Relaxed crystal structures

Sc3RhO6 (R-3), relaxed in HSE06:
{"group": "R-3", "cell": {"a": 8.807, "c": 10.305}, "sites": [["Sc", "18f", 0.0429, 0.2665, 0.2052], ["Rh", "3a", 0, 0, 0], ["Rh", "3b", 0, 0, 0.5], ["O", "18f", 0.0234, 0.2133, 0.4013], ["O", "18f", 0.0276, 0.1868, 0.8731]]}

ErBi3O6 (R-3), relaxed in HSE06:
{"group": "R-3", "cell": {"a": 10.422, "c": 11.042}, "sites": [["Er", "3a", 0, 0, 0], ["Er", "3b", 0, 0, 0.5], ["Bi", "18f", 0.0521, 0.2541, 0.2082], ["O", "18f", 0.0187, 0.1705, 0.8657], ["O", "18f", 0.058, 0.2033, 0.3915]]}
